Relaxed structures: amorphous Si0.9Dy0.1O1.95 on 4H-SiC

The learned potential PET-MAD made the insulator by melting and quenching. DFT then relaxed each cell, the stacks only partly.

A periodic stack with two interfaces, and hydrogen caps where the channel is cut (C120Dy4H24O82Si152), relaxed in r2SCAN:
382
Lattice="9.2284 5.328 0 -9.2284 5.328 0 0 0 46.1193" pbc="T T T"
Si 1.515 8.037 0.025
Si 0.037 10.624 0.021
Si -3.041 5.341 0.101
Si 0.027 5.344 0.056
Si -1.495 7.994 0.066
C 6.121 7.069 0.491
C -0.003 1.785 0.562
C 3.028 1.782 0.554
C -1.515 4.419 0.644
C 4.635 4.388 0.567
C -4.625 4.487 0.638
C 1.58 4.474 0.631
C -3.074 7.122 0.612
C 3.097 7.141 0.554
C -7.689 4.445 0.727
C 0.014 7.098 0.665
C -1.518 9.774 0.652
Si 0.003 1.778 2.488
Si 3.064 1.778 2.481
Si -4.624 4.446 2.517
Si -1.531 4.432 2.525
Si 1.55 4.444 2.512
Si 4.622 4.424 2.481
Si 7.692 4.444 2.52
Si -3.081 7.112 2.51
Si 0.004 7.103 2.532
Si 3.083 7.114 2.484
Si 6.141 7.091 2.465
Si -7.689 4.442 2.551
C -1.538 0.888 3.142
C 1.538 0.888 3.142
C -6.152 3.552 3.142
C -3.076 3.552 3.142
C 0 3.552 3.142
C 3.076 3.552 3.142
C 6.152 3.552 3.142
C -4.614 6.216 3.142
C -1.538 6.216 3.142
C 1.538 6.216 3.142
C 4.614 6.216 3.142
C 0 8.88 3.142
Si -1.538 0.888 5.036
Si 1.538 0.888 5.036
Si -6.152 3.552 5.036
Si -3.076 3.552 5.036
Si 0 3.552 5.036
Si 3.076 3.552 5.036
Si 6.152 3.552 5.036
Si -4.614 6.216 5.036
Si -1.538 6.216 5.036
Si 1.538 6.216 5.036
Si 4.614 6.216 5.036
Si 0 8.88 5.036
C -3.076 1.776 5.666
C 0 1.776 5.666
C 3.076 1.776 5.666
C -7.69 4.44 5.666
C -4.614 4.44 5.666
C -1.538 4.44 5.666
C 1.538 4.44 5.666
C 4.614 4.44 5.666
C 7.69 4.44 5.666
C -3.076 7.104 5.666
C 0 7.104 5.666
C 3.076 7.104 5.666
Si -3.076 1.776 7.554
Si 0 1.776 7.554
Si 3.076 1.776 7.554
Si -7.69 4.44 7.554
Si -4.614 4.44 7.554
Si -1.538 4.44 7.554
Si 1.538 4.44 7.554
Si 4.614 4.44 7.554
Si 7.69 4.44 7.554
Si -3.076 7.104 7.554
Si 0 7.104 7.554
Si 3.076 7.104 7.554
C 0 0 8.178
C -4.614 2.664 8.178
C -1.538 2.664 8.178
C 1.538 2.664 8.178
C 4.614 2.664 8.178
C -6.152 5.328 8.178
C -3.076 5.328 8.178
C 0 5.328 8.178
C 3.076 5.328 8.178
C 6.152 5.328 8.178
C -1.538 7.992 8.178
C 1.538 7.992 8.178
Si 0 0 10.071
Si -4.614 2.664 10.071
Si -1.538 2.664 10.071
Si 1.538 2.664 10.071
Si 4.614 2.664 10.071
Si -6.152 5.328 10.071
Si -3.076 5.328 10.071
Si 0 5.328 10.071
Si 3.076 5.328 10.071
Si 6.152 5.328 10.071
Si -1.538 7.992 10.071
Si 1.538 7.992 10.071
C -3.076 1.776 10.702
C 0 1.776 10.702
C 3.076 1.776 10.702
C -7.69 4.44 10.702
C -4.614 4.44 10.702
C -1.538 4.44 10.702
C 1.538 4.44 10.702
C 4.614 4.44 10.702
C 7.69 4.44 10.702
C -3.076 7.104 10.702
C 0 7.104 10.702
C 3.076 7.104 10.702
H -3.076 1.776 11.772
H 0 1.776 11.772
H 3.076 1.776 11.772
H -7.69 4.44 11.772
H -4.614 4.44 11.772
H -1.538 4.44 11.772
H 1.538 4.44 11.772
H 4.614 4.44 11.772
H 7.69 4.44 11.772
H -3.076 7.104 11.772
H 0 7.104 11.772
H 3.076 7.104 11.772
H -3.076 1.776 15.632
H 0 1.776 15.632
H 3.076 1.776 15.632
H -7.69 4.44 15.632
H -4.614 4.44 15.632
H -1.538 4.44 15.632
H 1.538 4.44 15.632
H 4.614 4.44 15.632
H 7.69 4.44 15.632
H -3.076 7.104 15.632
H 0 7.104 15.632
H 3.076 7.104 15.632
C -3.076 1.776 16.702
C 0 1.776 16.702
C 3.076 1.776 16.702
C -7.69 4.44 16.702
C -4.614 4.44 16.702
C -1.538 4.44 16.702
C 1.538 4.44 16.702
C 4.614 4.44 16.702
C 7.69 4.44 16.702
C -3.076 7.104 16.702
C 0 7.104 16.702
C 3.076 7.104 16.702
Si 0 0 17.333
Si -4.614 2.664 17.333
Si -1.538 2.664 17.333
Si 1.538 2.664 17.333
Si 4.614 2.664 17.333
Si -6.152 5.328 17.333
Si -3.076 5.328 17.333
Si 0 5.328 17.333
Si 3.076 5.328 17.333
Si 6.152 5.328 17.333
Si -1.538 7.992 17.333
Si 1.538 7.992 17.333
C 0 0 19.227
C -4.614 2.664 19.227
C -1.538 2.664 19.227
C 1.538 2.664 19.227
C 4.614 2.664 19.227
C -6.152 5.328 19.227
C -3.076 5.328 19.227
C 0 5.328 19.227
C 3.076 5.328 19.227
C 6.152 5.328 19.227
C -1.538 7.992 19.227
C 1.538 7.992 19.227
Si -3.076 1.776 19.85
Si 0 1.776 19.85
Si 3.076 1.776 19.85
Si -7.69 4.44 19.85
Si -4.614 4.44 19.85
Si -1.538 4.44 19.85
Si 1.538 4.44 19.85
Si 4.614 4.44 19.85
Si 7.69 4.44 19.85
Si -3.076 7.104 19.85
Si 0 7.104 19.85
Si 3.076 7.104 19.85
C -3.076 1.776 21.738
C 0 1.776 21.738
C 3.076 1.776 21.738
C -7.69 4.44 21.738
C -4.614 4.44 21.738
C -1.538 4.44 21.738
C 1.538 4.44 21.738
C 4.614 4.44 21.738
C 7.69 4.44 21.738
C -3.076 7.104 21.738
C 0 7.104 21.738
C 3.076 7.104 21.738
Si -1.538 0.888 22.369
Si 1.538 0.888 22.369
Si -6.152 3.552 22.369
Si -3.076 3.552 22.369
Si 0 3.552 22.369
Si 3.076 3.552 22.369
Si 6.152 3.552 22.369
Si -4.614 6.216 22.369
Si -1.538 6.216 22.369
Si 1.538 6.216 22.369
Si 4.614 6.216 22.369
Si 0 8.88 22.369
C -1.538 0.888 24.262
C 1.538 0.888 24.262
C -6.152 3.552 24.262
C -3.076 3.552 24.262
C 0 3.552 24.262
C 3.076 3.552 24.262
C 6.152 3.552 24.262
C -4.614 6.216 24.262
C -1.538 6.216 24.262
C 1.538 6.216 24.262
C 4.614 6.216 24.262
C 0 8.88 24.262
Si 1.54 4.426 24.849
Si -0.009 1.766 24.942
Si -7.686 4.442 24.897
Si -4.613 4.433 24.934
Si -1.545 4.43 24.877
Si 4.626 4.445 24.895
Si 7.68 4.435 24.938
Si -6.158 7.093 24.852
Si -3.079 7.111 24.875
Si -0.006 7.112 24.861
Si 3.084 7.11 24.867
Si -3.07 1.778 24.97
C -6.164 7.085 26.678
C -3.086 7.115 26.72
C 3.067 7.097 26.716
C -1.548 4.43 26.814
C 1.535 4.401 26.78
C 4.622 4.447 26.785
C -0.015 7.111 26.797
C -1.555 9.745 26.839
C 1.543 9.761 26.776
C -0.018 1.761 26.87
C -4.601 4.417 26.88
C -3.069 1.791 26.957
Si 0.001 5.32 27.072
Si 3.078 5.323 27.322
Si -4.633 7.974 27.298
Si 1.547 7.997 27.345
Si 1.556 2.599 27.405
Si -6.156 5.335 27.39
Si -3.071 5.394 27.436
Si 6.157 5.308 27.534
Si -1.599 7.968 27.495
Si 4.553 7.951 27.526
Si -0.004 10.605 27.505
Si -1.497 2.688 27.617
O 2.94 5.451 28.936
O -4.795 7.849 28.901
O 1.811 2.52 29.02
O -6.15 5.556 29.018
O -2.881 5.625 29.001
O 1.616 7.868 29.001
O 6.12 5.272 29.15
O -1.626 7.79 29.106
O 0.06 10.426 29.073
O -1.34 2.924 29.241
O 4.164 7.744 29.151
Si -6.079 7.092 29.589
Si 2.823 6.905 29.651
Si -2.043 6.388 30.275
Si -1.109 3.589 30.779
O 0.429 4.23 30.811
Si 6.059 5.135 30.791
O -0.4 6.713 30.809
Dy 0.134 9.134 30.778
O -2.022 4.877 31.036
O 2.168 6.52 31.076
O -5.742 7.173 31.134
O 4.848 4.128 31.166
O -3.053 7.188 31.263
O 7.442 4.586 31.42
O 5.636 6.596 31.403
Si 0.742 5.704 31.467
Si -4.403 7.936 31.712
O -1.472 2.539 31.973
O -8.265 5.319 32.101
Si -2.808 1.89 32.712
O 0.785 5.579 33.059
O -4.605 7.944 33.311
O 0.173 8.078 33.261
Si 1.451 0.849 33.397
O 1.88 2.498 33.4
O 6.535 5.991 33.791
Dy -1.003 9.881 33.761
O -3.526 2.808 33.868
O -6.225 5.819 33.921
Si 3.302 2.099 34.109
Si 0.511 6.779 34.139
O 0.319 0.659 34.499
O -0.781 6.253 35.012
O 1.8 6.941 35.147
Si 5.671 7.044 35.203
O 4.33 6.045 35.323
O 3.547 2.517 35.688
O -3.172 7.23 35.762
O -1.327 9.457 35.789
Si 2.828 5.929 35.929
O 2.068 4.536 36.106
Si -1.884 6.344 36.151
O 6.953 6.632 36.209
O -4.191 2.905 36.305
O -5.003 5.534 36.443
Si -4.566 7.099 36.566
O -2.465 4.888 36.688
Si 7.831 5.369 36.752
Si -3.994 4.354 36.873
O 0.076 0.381 37.477
O -1.297 7.041 37.469
O 2.987 6.238 37.622
Dy 1.733 4.02 38.129
O 7.057 4.877 38.122
O -4.386 7.512 38.163
O 2.198 8.541 38.316
O -4.519 4.424 38.532
O 0.683 6.117 38.702
Si 2.095 6.984 38.717
Si 0.669 0.813 38.894
Si -0.846 6.739 38.956
O 0.703 2.369 39.091
Si -6.08 4.241 39.099
O -7.051 5.529 39.24
O 3.417 3.956 39.401
Si -1.709 9.501 39.458
Si 4.682 3.035 39.606
O -0.696 8.242 39.583
O -1.757 5.771 39.816
O 6.084 3.78 40.078
O 8.724 5.38 40.097
O 2.353 6.916 40.3
O -5.462 3.653 40.548
Dy -3.614 5.238 40.608
O -4.669 7.215 40.831
Si 3.017 7.778 41.498
Si 8.791 5.579 41.83
O -1.441 1.511 42.03
O 3.897 6.599 42.225
O -1.238 9.606 42.311
O -2.997 3.734 42.411
O 4.062 3.8 42.41
O -8.167 5.53 42.351
O 2.162 8.724 42.422
O -0.381 3.793 42.479
O 1.8 5.009 42.529
O -2.936 7.874 42.637
O -4.541 5.718 42.656
Si -4.521 7.594 42.702
Si -1.627 2.872 42.864
Si 3.37 5.18 42.886
Si 0.761 4.279 43.512
Si -2.134 8.977 43.504
Si -3.948 4.493 43.606
Si 1.532 9.735 43.663
O -1.648 2.626 44.445
O 1.377 3.032 44.406
O -4.563 3.186 44.39
O 6.318 4.833 44.376
O -4.771 7.662 44.389
O -6.42 5.175 44.47
O 0.094 5.329 44.544
O 3.368 5.385 44.492
O 0.194 10.462 44.531
O -2.967 5.278 44.591
O -1.369 8.05 44.569
O 1.421 8.281 44.562
Si 1.51 2.733 46.048
Si -4.618 2.76 46.031
Si 6.184 5.22 46.02
Si -4.65 7.92 46.004
Si -1.556 2.647 46.091
Si -6.223 5.319 46.113
Si 3.142 5.35 46.105

A periodic stack with two interfaces, and hydrogen caps where the channel is cut (C120Dy4H24O82Si152), relaxed in r2SCAN:
382
Lattice="9.2284 5.328 0 -9.2284 5.328 0 0 0 46.0057" pbc="T T T"
Si -4.592 2.719 0.01
Si 1.554 2.674 0.012
Si 1.507 8.002 0.037
Si -0.012 0.015 0.057
Si 6.128 5.257 0.051
Si -1.528 8.003 0.061
C -0.016 1.798 0.578
C -1.526 4.442 0.558
C 1.597 4.437 0.631
C -7.686 4.451 0.63
C -4.606 4.485 0.597
C -3.088 7.118 0.557
C 3.078 7.133 0.558
C 6.132 7.076 0.622
C 3.06 1.77 0.684
C 4.597 4.404 0.657
C 7.69 4.449 0.677
C -0.002 7.093 0.661
Si -0.004 1.781 2.505
Si 3.075 1.777 2.534
Si -7.687 4.442 2.522
Si -1.537 4.441 2.482
Si 1.557 4.437 2.51
Si 4.604 4.426 2.525
Si 7.689 4.442 2.542
Si -4.612 4.452 2.502
Si -3.081 7.105 2.494
Si 0 7.099 2.527
Si 3.075 7.108 2.499
Si 6.149 7.097 2.513
C -1.538 0.888 3.142
C 1.538 0.888 3.142
C -6.152 3.552 3.142
C -3.076 3.552 3.142
C 0 3.552 3.142
C 3.076 3.552 3.142
C 6.152 3.552 3.142
C -4.614 6.216 3.142
C -1.538 6.216 3.142
C 1.538 6.216 3.142
C 4.614 6.216 3.142
C 0 8.88 3.142
Si -1.538 0.888 5.036
Si 1.538 0.888 5.036
Si -6.152 3.552 5.036
Si -3.076 3.552 5.036
Si 0 3.552 5.036
Si 3.076 3.552 5.036
Si 6.152 3.552 5.036
Si -4.614 6.216 5.036
Si -1.538 6.216 5.036
Si 1.538 6.216 5.036
Si 4.614 6.216 5.036
Si 0 8.88 5.036
C -3.076 1.776 5.666
C 0 1.776 5.666
C 3.076 1.776 5.666
C -7.69 4.44 5.666
C -4.614 4.44 5.666
C -1.538 4.44 5.666
C 1.538 4.44 5.666
C 4.614 4.44 5.666
C 7.69 4.44 5.666
C -3.076 7.104 5.666
C 0 7.104 5.666
C 3.076 7.104 5.666
Si -3.076 1.776 7.554
Si 0 1.776 7.554
Si 3.076 1.776 7.554
Si -7.69 4.44 7.554
Si -4.614 4.44 7.554
Si -1.538 4.44 7.554
Si 1.538 4.44 7.554
Si 4.614 4.44 7.554
Si 7.69 4.44 7.554
Si -3.076 7.104 7.554
Si 0 7.104 7.554
Si 3.076 7.104 7.554
C 0 0 8.178
C -4.614 2.664 8.178
C -1.538 2.664 8.178
C 1.538 2.664 8.178
C 4.614 2.664 8.178
C -6.152 5.328 8.178
C -3.076 5.328 8.178
C 0 5.328 8.178
C 3.076 5.328 8.178
C 6.152 5.328 8.178
C -1.538 7.992 8.178
C 1.538 7.992 8.178
Si 0 0 10.071
Si -4.614 2.664 10.071
Si -1.538 2.664 10.071
Si 1.538 2.664 10.071
Si 4.614 2.664 10.071
Si -6.152 5.328 10.071
Si -3.076 5.328 10.071
Si 0 5.328 10.071
Si 3.076 5.328 10.071
Si 6.152 5.328 10.071
Si -1.538 7.992 10.071
Si 1.538 7.992 10.071
C -3.076 1.776 10.702
C 0 1.776 10.702
C 3.076 1.776 10.702
C -7.69 4.44 10.702
C -4.614 4.44 10.702
C -1.538 4.44 10.702
C 1.538 4.44 10.702
C 4.614 4.44 10.702
C 7.69 4.44 10.702
C -3.076 7.104 10.702
C 0 7.104 10.702
C 3.076 7.104 10.702
H -3.076 1.776 11.772
H 0 1.776 11.772
H 3.076 1.776 11.772
H -7.69 4.44 11.772
H -4.614 4.44 11.772
H -1.538 4.44 11.772
H 1.538 4.44 11.772
H 4.614 4.44 11.772
H 7.69 4.44 11.772
H -3.076 7.104 11.772
H 0 7.104 11.772
H 3.076 7.104 11.772
H -3.076 1.776 15.632
H 0 1.776 15.632
H 3.076 1.776 15.632
H -7.69 4.44 15.632
H -4.614 4.44 15.632
H -1.538 4.44 15.632
H 1.538 4.44 15.632
H 4.614 4.44 15.632
H 7.69 4.44 15.632
H -3.076 7.104 15.632
H 0 7.104 15.632
H 3.076 7.104 15.632
C -3.076 1.776 16.702
C 0 1.776 16.702
C 3.076 1.776 16.702
C -7.69 4.44 16.702
C -4.614 4.44 16.702
C -1.538 4.44 16.702
C 1.538 4.44 16.702
C 4.614 4.44 16.702
C 7.69 4.44 16.702
C -3.076 7.104 16.702
C 0 7.104 16.702
C 3.076 7.104 16.702
Si 0 0 17.333
Si -4.614 2.664 17.333
Si -1.538 2.664 17.333
Si 1.538 2.664 17.333
Si 4.614 2.664 17.333
Si -6.152 5.328 17.333
Si -3.076 5.328 17.333
Si 0 5.328 17.333
Si 3.076 5.328 17.333
Si 6.152 5.328 17.333
Si -1.538 7.992 17.333
Si 1.538 7.992 17.333
C 0 0 19.227
C -4.614 2.664 19.227
C -1.538 2.664 19.227
C 1.538 2.664 19.227
C 4.614 2.664 19.227
C -6.152 5.328 19.227
C -3.076 5.328 19.227
C 0 5.328 19.227
C 3.076 5.328 19.227
C 6.152 5.328 19.227
C -1.538 7.992 19.227
C 1.538 7.992 19.227
Si -3.076 1.776 19.85
Si 0 1.776 19.85
Si 3.076 1.776 19.85
Si -7.69 4.44 19.85
Si -4.614 4.44 19.85
Si -1.538 4.44 19.85
Si 1.538 4.44 19.85
Si 4.614 4.44 19.85
Si 7.69 4.44 19.85
Si -3.076 7.104 19.85
Si 0 7.104 19.85
Si 3.076 7.104 19.85
C -3.076 1.776 21.738
C 0 1.776 21.738
C 3.076 1.776 21.738
C -7.69 4.44 21.738
C -4.614 4.44 21.738
C -1.538 4.44 21.738
C 1.538 4.44 21.738
C 4.614 4.44 21.738
C 7.69 4.44 21.738
C -3.076 7.104 21.738
C 0 7.104 21.738
C 3.076 7.104 21.738
Si -1.538 0.888 22.369
Si 1.538 0.888 22.369
Si -6.152 3.552 22.369
Si -3.076 3.552 22.369
Si 0 3.552 22.369
Si 3.076 3.552 22.369
Si 6.152 3.552 22.369
Si -4.614 6.216 22.369
Si -1.538 6.216 22.369
Si 1.538 6.216 22.369
Si 4.614 6.216 22.369
Si 0 8.88 22.369
C -1.538 0.888 24.262
C 1.538 0.888 24.262
C -6.152 3.552 24.262
C -3.076 3.552 24.262
C 0 3.552 24.262
C 3.076 3.552 24.262
C 6.152 3.552 24.262
C -4.614 6.216 24.262
C -1.538 6.216 24.262
C 1.538 6.216 24.262
C 4.614 6.216 24.262
C 0 8.88 24.262
Si -3.076 1.779 24.848
Si 0.001 1.755 24.909
Si -4.62 4.436 24.879
Si -1.516 4.446 24.879
Si 1.544 4.443 24.909
Si 4.615 4.438 24.897
Si -7.688 4.454 24.93
Si -6.153 7.088 24.904
Si -3.097 7.106 24.887
Si -0.013 7.113 24.896
Si 3.082 7.103 24.885
Si -1.54 9.752 24.922
C -3.062 1.79 26.68
C -0.008 1.717 26.827
C -4.614 4.418 26.752
C 1.567 4.442 26.82
C 4.621 4.444 26.795
C -1.463 4.463 26.758
C -6.177 7.064 26.791
C -3.168 7.082 26.763
C -0.035 7.145 26.776
C 3.087 7.111 26.767
C -7.68 4.467 26.867
C -1.569 9.71 26.852
Si -1.518 2.68 27.311
Si -3.061 5.282 27.296
Si 1.519 2.637 27.386
Si -4.585 2.661 27.357
Si 4.52 2.676 27.435
Si 0.074 5.404 27.437
Si 3.118 5.359 27.433
Si 6.152 5.363 27.357
Si 1.547 8.006 27.357
Si -6.089 5.297 27.518
Si -1.662 7.897 27.468
Si -0.048 10.573 27.546
O -1.642 2.627 28.941
O -2.939 5.149 28.887
O -4.336 2.62 28.999
O 1.531 2.616 29.018
O 0.341 5.75 29.034
O 6.176 5.685 28.966
O 1.615 8 28.97
O 4.164 2.78 29.059
O 3.298 5.494 29.052
O -2.005 7.568 29.078
O -5.831 5.204 29.159
O -0.227 10.342 29.193
Si -2.965 1.905 29.52
Si 2.806 2.72 30.013
Si -2.486 6.223 30.01
Si 0.826 7.018 29.998
Si -0.598 9.654 30.637
Si 3.145 5.453 30.673
Si -5.384 5.622 30.713
O -0.168 8.079 30.732
O -3.904 6.305 30.823
O -1.33 5.643 30.916
O 2.63 3.969 31.001
O -6.422 6.815 31.033
O -2.755 1.852 31.111
O 1.951 6.487 31.051
O 7.092 4.594 31.208
O 4.529 5.604 31.525
Si 6.123 5.756 31.832
O 0.29 10.318 31.814
O -5.582 4.553 31.923
Dy -0.847 4.776 32.806
O 6.438 6.068 33.434
Si 0.254 9.778 33.35
Si -5.973 4.44 33.522
O 1.145 5.137 33.502
O -2.118 6.288 33.462
O 5.754 3.395 33.682
O -0.837 8.63 33.684
O 1.719 9.243 33.713
O -1.323 2.913 33.832
Si -2.17 7.746 34.016
O -0.153 0.458 34.188
Si -1.451 1.409 34.236
O -5.983 5.927 34.237
O -5.042 3.353 34.252
O 3.743 4.888 34.502
Si 2.08 4.558 34.618
O 1.908 2.933 34.727
Si 4.919 3.802 35.014
Si 2.876 1.754 35.301
Dy 4.752 7.027 35.374
O -2.51 7.617 35.615
O 4.196 2.578 35.733
O -1.975 1.225 35.814
O 1.847 5.353 36.031
O 5.628 4.765 36.156
O -0.537 6.422 36.571
O -6.937 6.527 36.699
Si 7.105 5.202 36.776
O -1.091 9.286 36.76
Si -1.57 7.663 36.914
Si 0.846 5.854 37.177
O 4.556 7.739 37.338
O 1.422 7.201 37.856
O -5.204 4.917 37.987
Si -6.617 5.707 38.037
O -7.819 4.598 38.089
O 0.766 4.644 38.256
O 7.029 5.788 38.264
O -2.157 7.463 38.364
Si -4.955 3.4 38.564
Si 1.503 8.477 38.794
O -6.65 6.617 39.388
O 2.946 8.38 39.473
O -3.886 3.399 39.754
Si 1.23 4.466 39.813
Si 6.696 5.842 39.839
O -1.548 4.486 39.932
O 2.873 4.456 39.906
O 0.279 8.498 39.882
O 5.117 5.699 39.988
Dy -1.582 6.565 40.237
O -1.939 1.878 40.485
O 0.901 2.99 40.485
Si -2.495 3.391 40.499
O 7.516 4.655 40.623
O 0.654 5.737 40.609
Si 1.756 1.633 40.735
Si 3.869 5.234 40.913
Si -0.154 9.705 40.893
O -8.485 5.687 40.97
O -3.413 6.236 41.557
O 3.092 6.31 41.799
O 2.682 1.735 42.092
O 4.567 4.319 42.133
O -2.78 3.751 42.233
O -0.004 8.831 42.276
O -1.104 6.038 42.475
Si -2.596 5.553 42.719
Dy 1.114 6.302 42.694
O 5.627 6.612 42.681
Si -3.131 2.613 43.431
Si 4.81 5.336 43.369
Si 2.945 1.761 43.686
Si -0.081 8.979 43.864
O 4.287 2.511 44.329
O -1.781 2.566 44.334
O -3.041 5.382 44.275
O 3.441 5.473 44.33
O 1.686 2.552 44.382
O -4.41 2.914 44.39
O 5.999 4.97 44.449
O 0.415 5.308 44.434
O -6.229 5.577 44.353
O 1.268 8.133 44.363
O -1.349 8.157 44.433
O -0.039 10.49 44.41
Si -3.052 5.351 45.927
Si 4.555 2.641 45.975
Si -1.577 2.651 45.977
Si 0.078 5.316 45.978
Si 3.134 5.339 45.972
Si -6.163 5.363 45.999
